Relaxed structures: Fd-3m ScNi2(100) on R-3m CdCl2(0001)

5 cells of ScNi2(100) on 9 of CdCl2(0001), with [001] along [10-10]; the film is strained by +1.1% and −2.7% in the plane and +1.0% along its normal. The learned potential PET-MAD placed the film on the substrate, for up to three pairs of terminations. DFT then relaxed up to 6 Å on each side of the interface, with the rest of the substrate held and the rest of the film rigid, and the same atoms of each slab alone.

The interface (36 Cd, 72 Cl, 70 Ni and 35 Sc atoms), relaxed in r2SCAN+rVV10:
213
Lattice="0 6.6513 0 -17.2806 -3.3256 0 0 0 48" pbc="T T F"
Cl -15.363 -2.219 7.145
Cl -13.443 1.106 7.145
Cl -9.603 1.106 7.145
Cl -5.763 1.106 7.145
Cl -1.923 1.106 7.145
Cl -11.523 4.432 7.145
Cl -7.683 4.432 7.145
Cl -3.843 4.432 7.145
Cl -0.003 4.432 7.145
Cd -15.363 -0.001 8.588
Cd -11.522 -0.001 8.588
Cd -7.682 -0.001 8.588
Cd -3.842 -0.001 8.588
Cd -0.002 -0.001 8.588
Cd -13.443 3.325 8.588
Cd -9.602 3.325 8.588
Cd -5.762 3.325 8.588
Cd -1.922 3.325 8.588
Cl -13.443 -1.109 10.024
Cl -9.603 -1.109 10.024
Cl -5.763 -1.109 10.024
Cl -15.363 2.217 10.024
Cl -11.523 2.217 10.024
Cl -7.683 2.217 10.024
Cl -3.843 2.217 10.024
Cl -0.003 2.217 10.024
Cl -1.923 5.542 10.024
Cl -15.361 0 12.985
Cl -11.52 0 12.985
Cl -7.68 0 12.985
Cl -3.84 0 12.985
Cl 0 0 12.985
Cl -13.441 3.326 12.985
Cl -9.6 3.326 12.985
Cl -5.76 3.326 12.985
Cl -1.92 3.326 12.985
Cd -13.441 -1.109 14.425
Cd -9.6 -1.109 14.425
Cd -5.76 -1.109 14.425
Cd -15.361 2.217 14.425
Cd -11.52 2.217 14.425
Cd -7.68 2.217 14.425
Cd -3.84 2.217 14.425
Cd 0 2.217 14.425
Cd -1.92 5.543 14.425
Cl -15.361 -2.217 15.864
Cl -11.52 -2.217 15.864
Cl -13.441 1.109 15.864
Cl -9.6 1.109 15.864
Cl -5.76 1.109 15.864
Cl -1.92 1.109 15.864
Cl -7.68 4.434 15.864
Cl -3.84 4.434 15.864
Cl 0 4.434 15.864
Cl -13.441 -1.109 18.777
Cl -9.6 -1.109 18.777
Cl -5.76 -1.109 18.777
Cl -15.361 2.217 18.777
Cl -11.52 2.217 18.777
Cl -7.68 2.217 18.777
Cl -3.84 2.217 18.777
Cl 0 2.217 18.777
Cl -1.92 5.543 18.777
Cd -15.361 -2.217 20.217
Cd -11.52 -2.217 20.217
Cd -13.441 1.109 20.217
Cd -9.6 1.109 20.217
Cd -5.76 1.109 20.217
Cd -1.92 1.109 20.217
Cd -7.68 4.434 20.217
Cd -3.84 4.434 20.217
Cd 0 4.434 20.217
Cl -15.361 0 21.656
Cl -11.52 0 21.656
Cl -7.68 0 21.656
Cl -3.84 0 21.656
Cl 0 0 21.656
Cl -13.441 3.326 21.656
Cl -9.6 3.326 21.656
Cl -5.76 3.326 21.656
Cl -1.92 3.326 21.656
Cl -15.362 -2.287 24.445
Cl -13.393 1.125 24.421
Cl -9.582 1.123 24.424
Cl -7.658 4.487 24.415
Cl -5.683 1.118 24.482
Cl -11.488 4.383 24.492
Cl -1.879 1.336 24.837
Cl -3.698 4.413 24.822
Cl -0.177 4.367 24.823
Cd -15.327 -0.012 25.709
Cd -11.459 0.033 25.792
Cd -7.651 0.068 25.819
Cd -5.747 3.347 25.827
Cd -9.552 3.372 25.798
Cd -0.019 6.627 25.934
Cd -3.754 0.019 25.953
Cd -13.464 3.307 25.961
Cl -7.825 2.249 27.34
Cd -1.631 3.273 27.306
Cl -9.513 -1.152 27.419
Cl -5.907 -1.103 27.363
Cl -13.223 -1.026 27.352
Cl -15.282 2.049 27.458
Cl -16.437 -1.477 27.612
Cl -11.372 2.141 27.597
Cl -1.921 -0.322 27.823
Cl -4.498 1.98 27.763
Ni -2.752 2.336 29.445
Ni -13.083 -1.11 29.532
Ni -6.165 -1.136 29.541
Ni -16.49 2.175 29.474
Ni -9.694 2.259 29.487
Sc -15.637 -1.99 30.038
Sc -1.82 4.736 29.963
Sc -8.78 4.751 29.976
Sc -12.158 1.303 30.061
Sc -5.301 1.289 30.098
Ni -11.297 -1.267 31.036
Ni -9.555 0.472 31.03
Ni -2.708 0.552 31.049
Ni -14.723 2.024 31.027
Ni -7.876 2.077 30.997
Ni -0.961 2.104 30.985
Ni -16.485 0.491 31.055
Ni -13.019 3.803 31.06
Ni -6.112 3.814 31.085
Ni -4.379 5.387 31.053
Sc -10.419 2.965 31.849
Sc -13.899 -0.382 31.906
Sc -7.021 -0.392 31.912
Sc -3.515 2.99 31.855
Sc -0.075 6.285 31.861
Ni -16.465 -1.251 32.648
Ni -9.54 -1.235 32.672
Ni -11.283 0.417 32.692
Ni -4.392 0.406 32.71
Ni -12.986 2.082 32.674
Ni -6.104 2.066 32.667
Ni -14.755 3.719 32.684
Ni -7.847 3.726 32.692
Ni -0.92 3.742 32.696
Ni -2.601 5.446 32.66
Sc -12.152 -2.071 33.59
Sc -15.622 1.27 33.585
Sc -8.715 1.279 33.591
Sc -1.796 1.279 33.56
Sc -5.244 4.587 33.593
Ni -16.478 -2.892 34.419
Ni -14.751 -1.245 34.416
Ni -7.834 -1.248 34.429
Ni -13.013 0.428 34.425
Ni -6.107 0.435 34.433
Ni -11.291 2.08 34.423
Ni -4.383 2.087 34.416
Ni -9.564 3.765 34.424
Ni -2.654 3.769 34.413
Ni -0.921 5.408 34.423
Sc -10.425 -0.41 35.288
Sc -3.512 -0.41 35.288
Sc -13.881 2.916 35.288
Sc -6.968 2.916 35.288
Sc -0.056 2.916 35.288
Ni -13.013 -1.25 36.137
Ni -14.744 0.428 36.136
Ni -7.832 0.428 36.136
Ni -0.92 0.428 36.136
Ni -16.47 2.076 36.137
Ni -9.557 2.076 36.137
Ni -2.645 2.076 36.137
Ni -11.288 3.753 36.136
Ni -4.376 3.753 36.136
Ni -6.101 5.401 36.137
Sc -15.623 -2.091 36.989
Sc -12.167 1.234 36.989
Sc -5.255 1.234 36.989
Sc -8.711 4.56 36.989
Sc -1.799 4.56 36.989
Ni -11.287 -1.23 37.874
Ni -16.459 0.414 37.875
Ni -9.546 0.414 37.875
Ni -2.634 0.414 37.875
Ni -14.743 2.096 37.874
Ni -7.831 2.096 37.874
Ni -0.919 2.096 37.874
Ni -13.002 3.74 37.875
Ni -6.09 3.74 37.875
Ni -4.375 5.422 37.874
Sc -13.908 -0.469 38.654
Sc -6.996 -0.469 38.654
Sc -10.452 2.857 38.654
Sc -3.54 2.857 38.654
Sc -0.084 6.182 38.654
Ni -16.465 -1.289 39.537
Ni -9.552 -1.289 39.537
Ni -13.008 2.037 39.537
Ni -6.096 2.037 39.537
Ni -2.64 5.363 39.537
Ni -11.283 0.448 39.574
Ni -4.371 0.448 39.574
Ni -14.739 3.774 39.574
Ni -7.827 3.774 39.574
Ni -0.915 3.774 39.574
Sc -12.192 -2.165 40.434
Sc -15.649 1.161 40.434
Sc -8.736 1.161 40.434
Sc -1.824 1.161 40.434
Sc -5.28 4.487 40.434
Ni -16.719 -3.2 40.888
Ni -13.263 0.126 40.888
Ni -6.351 0.126 40.888
Ni -9.807 3.452 40.888
Ni -2.895 3.452 40.888

The strained slab of Fd-3m ScNi2(100) alone (70 Ni and 35 Sc atoms), relaxed in r2SCAN+rVV10:
105
Lattice="0 6.6513 0 -17.2806 -3.3256 0 0 0 25.6" pbc="T T F"
Ni -13.221 -0.957 7.183
Ni -6.309 -0.958 7.183
Ni -16.677 2.369 7.183
Ni -9.763 2.369 7.183
Ni -2.852 2.369 7.183
Sc -15.655 -1.956 7.613
Sc -12.196 1.368 7.613
Sc -5.284 1.368 7.614
Sc -8.743 4.697 7.613
Sc -1.83 4.696 7.614
Ni -11.281 -1.266 8.506
Ni -16.459 0.481 8.536
Ni -9.547 0.481 8.536
Ni -2.635 0.481 8.536
Ni -14.737 2.059 8.506
Ni -7.824 2.059 8.506
Ni -0.913 2.059 8.506
Ni -13.003 3.806 8.536
Ni -6.091 3.806 8.536
Ni -4.369 5.385 8.506
Sc -13.901 -0.347 9.424
Sc -6.989 -0.347 9.425
Sc -10.445 2.979 9.424
Sc -3.533 2.979 9.425
Sc -0.076 6.304 9.425
Ni -16.456 -1.216 10.195
Ni -9.544 -1.216 10.195
Ni -11.287 0.417 10.189
Ni -4.375 0.417 10.189
Ni -13 2.109 10.194
Ni -6.088 2.109 10.195
Ni -14.743 3.743 10.189
Ni -7.831 3.743 10.189
Ni -0.919 3.743 10.189
Ni -2.632 5.435 10.195
Sc -12.166 -2.043 11.11
Sc -15.622 1.282 11.11
Sc -8.71 1.282 11.11
Sc -1.798 1.282 11.11
Sc -5.254 4.608 11.11
Ni -16.462 -2.883 11.943
Ni -14.74 -1.241 11.942
Ni -7.828 -1.241 11.942
Ni -13.006 0.442 11.943
Ni -6.094 0.442 11.943
Ni -11.284 2.085 11.942
Ni -4.372 2.085 11.942
Ni -9.55 3.768 11.943
Ni -2.638 3.768 11.943
Ni -0.916 5.41 11.942
Sc -10.418 -0.404 12.805
Sc -3.505 -0.404 12.805
Sc -13.874 2.922 12.805
Sc -6.962 2.922 12.805
Sc -0.049 2.922 12.805
Ni -13.006 -1.244 13.653
Ni -14.737 0.434 13.652
Ni -7.825 0.434 13.652
Ni -0.913 0.434 13.652
Ni -16.463 2.082 13.653
Ni -9.55 2.082 13.653
Ni -2.638 2.082 13.653
Ni -11.281 3.759 13.652
Ni -4.369 3.759 13.652
Ni -6.094 5.407 13.653
Sc -15.616 -2.085 14.506
Sc -12.16 1.24 14.506
Sc -5.248 1.24 14.506
Sc -8.704 4.566 14.506
Sc -1.792 4.566 14.506
Ni -11.28 -1.224 15.39
Ni -16.452 0.42 15.391
Ni -9.539 0.42 15.391
Ni -2.627 0.42 15.391
Ni -14.736 2.102 15.39
Ni -7.824 2.102 15.39
Ni -0.912 2.102 15.39
Ni -12.995 3.746 15.391
Ni -6.083 3.746 15.391
Ni -4.368 5.428 15.39
Sc -13.901 -0.463 16.171
Sc -6.989 -0.463 16.171
Sc -10.445 2.863 16.171
Sc -3.533 2.863 16.171
Sc -0.077 6.188 16.171
Ni -16.458 -1.283 17.053
Ni -9.546 -1.283 17.053
Ni -11.277 0.454 17.09
Ni -4.364 0.454 17.09
Ni -13.002 2.043 17.053
Ni -6.089 2.043 17.053
Ni -14.733 3.78 17.09
Ni -7.82 3.78 17.09
Ni -0.908 3.78 17.09
Ni -2.633 5.369 17.053
Sc -12.185 -2.159 17.95
Sc -15.642 1.167 17.95
Sc -8.729 1.167 17.95
Sc -1.817 1.167 17.95
Sc -5.273 4.492 17.95
Ni -16.712 -3.194 18.405
Ni -13.256 0.132 18.405
Ni -6.344 0.132 18.405
Ni -9.8 3.458 18.405
Ni -2.888 3.458 18.405

The interface (36 Cd, 72 Cl, 70 Ni and 35 Sc atoms), relaxed in r2SCAN+rVV10:
213
Lattice="0 6.6513 0 -17.2806 -3.3256 0 0 0 48" pbc="T T F"
Cl -15.363 -2.219 7.098
Cl -13.443 1.106 7.098
Cl -9.603 1.106 7.098
Cl -5.763 1.106 7.098
Cl -1.923 1.106 7.098
Cl -11.523 4.432 7.098
Cl -7.683 4.432 7.098
Cl -3.843 4.432 7.098
Cl -0.003 4.432 7.098
Cd -15.363 -0.001 8.542
Cd -11.522 -0.001 8.542
Cd -7.682 -0.001 8.542
Cd -3.842 -0.001 8.542
Cd -0.002 -0.001 8.542
Cd -13.443 3.325 8.542
Cd -9.602 3.325 8.542
Cd -5.762 3.325 8.542
Cd -1.922 3.325 8.542
Cl -13.443 -1.109 9.977
Cl -9.603 -1.109 9.977
Cl -5.763 -1.109 9.977
Cl -15.363 2.217 9.977
Cl -11.523 2.217 9.977
Cl -7.683 2.217 9.977
Cl -3.843 2.217 9.977
Cl -0.003 2.217 9.977
Cl -1.923 5.542 9.977
Cl -15.361 0 12.939
Cl -11.52 0 12.939
Cl -7.68 0 12.939
Cl -3.84 0 12.939
Cl 0 0 12.939
Cl -13.441 3.326 12.939
Cl -9.6 3.326 12.939
Cl -5.76 3.326 12.939
Cl -1.92 3.326 12.939
Cd -13.441 -1.109 14.379
Cd -9.6 -1.109 14.379
Cd -5.76 -1.109 14.379
Cd -15.361 2.217 14.379
Cd -11.52 2.217 14.379
Cd -7.68 2.217 14.379
Cd -3.84 2.217 14.379
Cd 0 2.217 14.379
Cd -1.92 5.543 14.379
Cl -15.361 -2.217 15.818
Cl -11.52 -2.217 15.818
Cl -13.441 1.109 15.818
Cl -9.6 1.109 15.818
Cl -5.76 1.109 15.818
Cl -1.92 1.109 15.818
Cl -7.68 4.434 15.818
Cl -3.84 4.434 15.818
Cl 0 4.434 15.818
Cl -13.441 -1.109 18.731
Cl -9.6 -1.109 18.731
Cl -5.76 -1.109 18.731
Cl -15.361 2.217 18.731
Cl -11.52 2.217 18.731
Cl -7.68 2.217 18.731
Cl -3.84 2.217 18.731
Cl 0 2.217 18.731
Cl -1.92 5.543 18.731
Cd -15.361 -2.217 20.171
Cd -11.52 -2.217 20.171
Cd -13.441 1.109 20.171
Cd -9.6 1.109 20.171
Cd -5.76 1.109 20.171
Cd -1.92 1.109 20.171
Cd -7.68 4.434 20.171
Cd -3.84 4.434 20.171
Cd 0 4.434 20.171
Cl -15.361 0 21.61
Cl -11.52 0 21.61
Cl -7.68 0 21.61
Cl -3.84 0 21.61
Cl 0 0 21.61
Cl -13.441 3.326 21.61
Cl -9.6 3.326 21.61
Cl -5.76 3.326 21.61
Cl -1.92 3.326 21.61
Cl -9.636 1.15 24.402
Cl -7.654 4.469 24.403
Cl -0.005 4.46 24.406
Cl -15.313 -2.212 24.495
Cl -5.71 1.074 24.526
Cl -1.965 1.122 24.491
Cl -11.58 4.393 24.536
Cl -13.445 1.081 24.586
Cl -3.842 4.395 24.582
Cd -7.727 0.039 25.808
Cd -0.004 0.029 25.803
Cd -9.56 3.365 25.818
Cd -15.442 0.012 25.888
Cd -11.455 -0.024 25.869
Cd -5.833 3.301 25.877
Cd -1.845 3.342 25.897
Cd -3.791 -0.047 26.024
Cd -13.495 3.282 26.048
Cl -9.565 -1.104 27.336
Cl -7.723 2.21 27.337
Cl -13.463 -1.052 27.446
Cl -0.003 2.195 27.356
Cl -3.825 2.262 27.439
Cl -5.895 -1.132 27.451
Cl -15.54 2.181 27.499
Cl -11.397 2.19 27.455
Cl -1.744 5.512 27.5
Sc -17.269 2.148 29.873
Sc -13.811 -1.157 30.037
Sc -6.792 -1.231 29.971
Sc -3.542 2.243 30.037
Sc -10.51 2.256 29.977
Ni -16.463 -0.36 30.837
Ni -9.549 -0.366 30.84
Ni -2.628 -0.373 30.847
Ni -14.711 1.429 30.846
Ni -7.8 1.428 30.839
Ni -0.879 1.416 30.837
Ni -11.256 -1.901 30.864
Ni -13.002 2.947 30.873
Ni -6.083 2.948 30.867
Ni -4.335 4.756 30.874
Sc -15.615 -2.818 31.774
Sc -12.111 0.533 31.809
Sc -5.221 0.522 31.804
Sc -8.669 3.855 31.763
Sc -1.723 3.873 31.778
Ni -13.011 -1.98 32.508
Ni -14.704 -0.299 32.481
Ni -7.785 -0.297 32.46
Ni -16.461 1.344 32.479
Ni -9.548 1.348 32.47
Ni -2.63 1.35 32.481
Ni -11.242 3.036 32.507
Ni -4.325 3.033 32.513
Ni -6.094 4.667 32.511
Ni -0.871 6.358 32.467
Sc -10.387 -1.141 33.417
Sc -13.861 2.194 33.416
Sc -6.951 2.194 33.416
Sc -0.029 2.189 33.417
Sc -3.475 5.513 33.417
Ni -14.72 -1.954 34.25
Ni -16.451 3.01 34.248
Ni -9.532 3.007 34.249
Ni -7.806 4.699 34.248
Ni -0.887 4.697 34.248
Ni -12.995 -0.312 34.254
Ni -6.085 -0.312 34.253
Ni -11.252 1.367 34.255
Ni -4.341 1.366 34.254
Ni -2.617 3.008 34.251
Sc -15.582 0.527 35.119
Sc -8.668 0.527 35.119
Sc -1.755 0.527 35.12
Sc -12.125 3.853 35.122
Sc -5.212 3.852 35.121
Ni -16.445 -1.967 35.969
Ni -11.261 -0.304 35.969
Ni -4.348 -0.304 35.969
Ni -12.989 1.359 35.969
Ni -6.076 1.358 35.969
Ni -14.717 3.021 35.969
Ni -7.804 3.021 35.969
Ni -0.892 3.021 35.969
Ni -9.533 4.684 35.969
Ni -2.62 4.684 35.969
Sc -13.854 -1.137 36.84
Sc -6.942 -1.137 36.84
Sc -10.398 2.189 36.84
Sc -3.486 2.189 36.84
Sc -0.03 5.514 36.84
Ni -11.255 -1.962 37.679
Ni -16.452 -0.311 37.68
Ni -9.54 -0.311 37.68
Ni -2.628 -0.311 37.68
Ni -14.711 1.364 37.679
Ni -7.799 1.364 37.679
Ni -0.887 1.364 37.679
Ni -12.996 3.014 37.68
Ni -6.084 3.014 37.68
Ni -4.343 4.689 37.679
Sc -15.58 -2.799 38.573
Sc -12.124 0.526 38.573
Sc -5.212 0.526 38.573
Sc -8.668 3.852 38.573
Sc -1.755 3.852 38.573
Ni -12.982 -1.966 39.346
Ni -14.721 -0.306 39.346
Ni -7.809 -0.306 39.346
Ni -16.439 1.36 39.346
Ni -9.526 1.36 39.346
Ni -2.614 1.36 39.346
Ni -11.265 3.02 39.346
Ni -4.353 3.02 39.346
Ni -6.07 4.686 39.346
Ni -0.897 6.345 39.346
Sc -10.396 -1.137 40.386
Sc -13.852 2.189 40.386
Sc -6.94 2.189 40.386
Sc -0.028 2.189 40.386
Sc -3.484 5.515 40.386
Ni -14.73 -2.001 40.941
Ni -12.964 -0.264 40.938
Ni -6.051 -0.264 40.938
Ni -11.274 1.325 40.941
Ni -4.361 1.325 40.941
Ni -16.42 3.061 40.938
Ni -9.508 3.061 40.938
Ni -2.595 3.061 40.938
Ni -7.817 4.65 40.941
Ni -0.905 4.65 40.941

The strained slab of Fd-3m ScNi2(100) alone (70 Ni and 35 Sc atoms), relaxed in r2SCAN+rVV10:
105
Lattice="0 6.6513 0 -17.2806 -3.3256 0 0 0 24" pbc="T T F"
Sc -13.864 -1.123 6.541
Sc -6.948 -1.125 6.542
Sc -10.379 2.175 6.541
Sc -3.487 2.193 6.541
Sc -0.027 5.515 6.542
Ni -11.261 -1.888 7.349
Ni -16.449 -0.377 7.349
Ni -9.538 -0.375 7.349
Ni -2.626 -0.374 7.35
Ni -14.717 1.437 7.349
Ni -7.806 1.44 7.349
Ni -0.893 1.439 7.349
Ni -6.081 2.95 7.349
Ni -12.994 2.952 7.35
Ni -4.348 4.763 7.349
Sc -15.582 -2.794 8.29
Sc -12.127 0.532 8.289
Sc -5.214 0.532 8.291
Sc -8.672 3.858 8.29
Sc -1.76 3.857 8.291
Ni -13.01 -1.978 8.992
Ni -14.699 -0.285 8.994
Ni -7.786 -0.285 8.993
Ni -16.467 1.348 8.993
Ni -9.554 1.347 8.996
Ni -2.642 1.348 8.993
Ni -11.243 3.04 8.989
Ni -4.332 3.041 8.993
Ni -6.099 4.674 8.992
Ni -0.875 6.366 8.992
Sc -10.4 -1.131 9.921
Sc -13.854 2.194 9.921
Sc -6.943 2.195 9.921
Sc -0.03 2.194 9.921
Sc -3.487 5.52 9.921
Ni -14.716 -1.952 10.759
Ni -12.993 -0.311 10.759
Ni -6.081 -0.31 10.759
Ni -11.261 1.374 10.758
Ni -4.348 1.374 10.759
Ni -16.449 3.015 10.759
Ni -9.537 3.016 10.759
Ni -2.625 3.015 10.759
Ni -7.805 4.699 10.758
Ni -0.892 4.699 10.758
Sc -15.583 0.532 11.62
Sc -8.671 0.532 11.62
Sc -1.758 0.532 11.621
Sc -12.127 3.857 11.621
Sc -5.215 3.857 11.621
Ni -16.447 -1.962 12.474
Ni -11.262 -0.299 12.474
Ni -4.35 -0.299 12.474
Ni -12.991 1.363 12.474
Ni -6.078 1.363 12.474
Ni -14.719 3.026 12.474
Ni -7.806 3.026 12.474
Ni -0.894 3.026 12.474
Ni -9.534 4.689 12.474
Ni -2.622 4.689 12.474
Sc -13.856 -1.132 13.345
Sc -6.944 -1.132 13.345
Sc -10.4 2.194 13.345
Sc -3.488 2.194 13.345
Sc -0.032 5.519 13.345
Ni -11.257 -1.957 14.184
Ni -16.454 -0.306 14.185
Ni -9.542 -0.306 14.185
Ni -2.63 -0.306 14.185
Ni -14.713 1.369 14.184
Ni -7.801 1.369 14.184
Ni -0.888 1.369 14.184
Ni -12.998 3.019 14.185
Ni -6.086 3.019 14.185
Ni -4.345 4.694 14.184
Sc -15.582 -2.794 15.077
Sc -12.126 0.531 15.077
Sc -5.213 0.531 15.077
Sc -8.67 3.857 15.077
Sc -1.757 3.857 15.077
Ni -12.984 -1.961 15.851
Ni -14.723 -0.301 15.851
Ni -7.811 -0.301 15.851
Ni -16.441 1.365 15.851
Ni -9.528 1.365 15.851
Ni -2.616 1.365 15.851
Ni -11.267 3.025 15.851
Ni -4.355 3.025 15.851
Ni -6.072 4.691 15.851
Ni -0.898 6.35 15.851
Sc -10.398 -1.132 16.891
Sc -13.854 2.194 16.891
Sc -6.942 2.194 16.891
Sc -0.03 2.194 16.891
Sc -3.486 5.52 16.891
Ni -14.732 -1.996 17.446
Ni -12.966 -0.259 17.442
Ni -6.053 -0.259 17.442
Ni -11.275 1.33 17.446
Ni -4.363 1.33 17.446
Ni -16.422 3.066 17.442
Ni -9.509 3.066 17.442
Ni -2.597 3.066 17.442
Ni -7.819 4.655 17.446
Ni -0.907 4.655 17.446

The interface (36 Cd, 72 Cl, 70 Ni and 35 Sc atoms), relaxed in r2SCAN+rVV10:
213
Lattice="0 6.6513 0 -17.2806 -3.3256 0 0 0 48" pbc="T T F"
Cl -15.363 -2.219 7.273
Cl -13.443 1.106 7.273
Cl -9.603 1.106 7.273
Cl -5.763 1.106 7.273
Cl -1.923 1.106 7.273
Cl -11.523 4.432 7.273
Cl -7.683 4.432 7.273
Cl -3.843 4.432 7.273
Cl -0.003 4.432 7.273
Cd -15.363 -0.001 8.716
Cd -11.522 -0.001 8.716
Cd -7.682 -0.001 8.716
Cd -3.842 -0.001 8.716
Cd -0.002 -0.001 8.716
Cd -13.443 3.325 8.716
Cd -9.602 3.325 8.716
Cd -5.762 3.325 8.716
Cd -1.922 3.325 8.716
Cl -13.443 -1.109 10.152
Cl -9.603 -1.109 10.152
Cl -5.763 -1.109 10.152
Cl -15.363 2.217 10.152
Cl -11.523 2.217 10.152
Cl -7.683 2.217 10.152
Cl -3.843 2.217 10.152
Cl -0.003 2.217 10.152
Cl -1.923 5.542 10.152
Cl -15.361 0 13.114
Cl -11.52 0 13.114
Cl -7.68 0 13.114
Cl -3.84 0 13.114
Cl 0 0 13.114
Cl -13.441 3.326 13.114
Cl -9.6 3.326 13.114
Cl -5.76 3.326 13.114
Cl -1.92 3.326 13.114
Cd -13.441 -1.109 14.553
Cd -9.6 -1.109 14.553
Cd -5.76 -1.109 14.553
Cd -15.361 2.217 14.553
Cd -11.52 2.217 14.553
Cd -7.68 2.217 14.553
Cd -3.84 2.217 14.553
Cd 0 2.217 14.553
Cd -1.92 5.543 14.553
Cl -15.361 -2.217 15.992
Cl -11.52 -2.217 15.992
Cl -13.441 1.109 15.992
Cl -9.6 1.109 15.992
Cl -5.76 1.109 15.992
Cl -1.92 1.109 15.992
Cl -7.68 4.434 15.992
Cl -3.84 4.434 15.992
Cl 0 4.434 15.992
Cl -13.441 -1.109 18.906
Cl -9.6 -1.109 18.906
Cl -5.76 -1.109 18.906
Cl -15.361 2.217 18.906
Cl -11.52 2.217 18.906
Cl -7.68 2.217 18.906
Cl -3.84 2.217 18.906
Cl 0 2.217 18.906
Cl -1.92 5.543 18.906
Cd -15.361 -2.217 20.345
Cd -11.52 -2.217 20.345
Cd -13.441 1.109 20.345
Cd -9.6 1.109 20.345
Cd -5.76 1.109 20.345
Cd -1.92 1.109 20.345
Cd -7.68 4.434 20.345
Cd -3.84 4.434 20.345
Cd 0 4.434 20.345
Cl -15.361 0 21.784
Cl -11.52 0 21.784
Cl -7.68 0 21.784
Cl -3.84 0 21.784
Cl 0 0 21.784
Cl -13.441 3.326 21.784
Cl -9.6 3.326 21.784
Cl -5.76 3.326 21.784
Cl -1.92 3.326 21.784
Cl -9.568 1.091 24.562
Cl -5.798 1.14 24.632
Cl -1.979 1.236 24.6
Cl -11.555 4.396 24.577
Cl -7.668 4.476 24.597
Cl -3.881 4.519 24.658
Cl -15.354 -2.009 24.813
Cl -17.123 1.201 24.877
Cl -13.581 1.057 24.966
Cd -11.487 -0.025 25.944
Cd -0.019 0.181 25.942
Cd -9.636 3.336 25.947
Cd -1.876 3.499 25.942
Cd -13.57 3.332 26.046
Cd -5.825 3.381 26.014
Cd -7.681 0.055 26.053
Cd -3.843 0.113 26.051
Cl -9.463 -1.138 27.499
Cl -11.31 2.088 27.546
Cl -1.947 5.723 27.524
Cl -5.76 -1.073 27.566
Cd -15.021 0.423 27.559
Cl -7.738 2.272 27.551
Cl -4.075 2.278 27.572
Cl -12.744 -1.521 27.714
Cl -0.801 2.292 27.922
Cl -15.676 3.354 27.993
Ni -16.881 -2.11 29.77
Ni -13.501 1.173 29.834
Ni -11.729 2.821 29.755
Ni -4.807 2.82 29.755
Ni -1.418 6.165 29.801
Ni -15.232 -0.382 29.914
Ni -8.308 -0.415 29.877
Ni -6.59 1.187 29.853
Ni -10.006 4.508 29.864
Ni -3.143 4.488 29.927
Sc -16.044 2.056 30.314
Sc -2.144 2.062 30.291
Sc -12.636 -1.31 30.357
Sc -9.113 2.08 30.404
Sc -5.699 5.353 30.36
Ni -11.751 1.218 31.447
Ni -13.426 2.89 31.44
Ni -6.492 2.901 31.442
Ni -15.201 -2.091 31.487
Ni -16.956 -0.496 31.499
Ni -10.018 -0.467 31.491
Ni -3.075 -0.446 31.488
Ni -4.826 1.212 31.451
Ni -8.274 4.557 31.483
Ni -1.349 4.567 31.489
Sc -7.406 0.385 32.216
Sc -0.497 0.376 32.198
Sc -10.881 3.714 32.206
Sc -3.942 3.686 32.211
Sc -14.321 0.408 32.251
Ni -13.466 -2.102 33.126
Ni -11.741 -0.431 33.134
Ni -4.818 -0.448 33.122
Ni -16.905 1.202 33.133
Ni -10.012 1.228 33.116
Ni -3.099 1.219 33.129
Ni -15.181 2.865 33.117
Ni -8.255 2.869 33.112
Ni -1.385 2.892 33.144
Ni -6.542 4.541 33.134
Sc -16.059 -1.286 33.993
Sc -9.144 -1.278 33.997
Sc -5.682 2.049 33.995
Sc -12.587 2.065 33.999
Sc -2.225 5.377 34.001
Ni -11.733 -2.105 34.85
Ni -6.548 -0.444 34.85
Ni -8.278 1.218 34.846
Ni -1.366 1.217 34.848
Ni -16.916 2.882 34.846
Ni -9.998 2.888 34.843
Ni -13.462 -0.444 34.853
Ni -15.186 1.219 34.857
Ni -3.098 2.876 34.86
Ni -4.817 4.548 34.851
Sc -10.869 0.387 35.697
Sc -3.957 0.387 35.697
Sc -14.325 3.712 35.697
Sc -7.413 3.712 35.697
Sc -0.5 3.712 35.697
Ni -16.916 -2.099 36.576
Ni -15.189 -0.452 36.575
Ni -8.277 -0.452 36.575
Ni -13.46 1.227 36.576
Ni -6.548 1.227 36.576
Ni -11.733 2.873 36.575
Ni -4.821 2.873 36.575
Ni -10.004 4.553 36.576
Ni -3.091 4.553 36.576
Ni -1.365 6.199 36.575
Sc -12.596 -1.276 37.387
Sc -16.052 2.049 37.387
Sc -9.14 2.049 37.387
Sc -2.228 2.049 37.387
Sc -5.684 5.375 37.387
Ni -15.203 -2.117 38.328
Ni -16.902 -0.432 38.328
Ni -9.989 -0.432 38.328
Ni -3.077 -0.432 38.328
Ni -11.747 1.208 38.328
Ni -4.835 1.208 38.328
Ni -13.445 2.894 38.328
Ni -6.533 2.894 38.328
Ni -8.291 4.534 38.328
Ni -1.379 4.534 38.328
Sc -14.324 0.386 39.038
Sc -7.412 0.386 39.038
Sc -0.499 0.386 39.038
Sc -10.868 3.712 39.038
Sc -3.955 3.712 39.038
Ni -13.458 -2.042 39.973
Ni -11.733 -0.512 39.971
Ni -4.821 -0.512 39.971
Ni -16.914 1.284 39.973
Ni -10.002 1.284 39.973
Ni -3.09 1.284 39.973
Ni -15.189 2.814 39.971
Ni -8.277 2.814 39.971
Ni -1.365 2.814 39.971
Ni -6.546 4.61 39.973
Sc -16.053 -1.278 40.779
Sc -9.141 -1.278 40.779
Sc -12.597 2.048 40.779
Sc -5.685 2.048 40.779
Sc -2.229 5.373 40.779
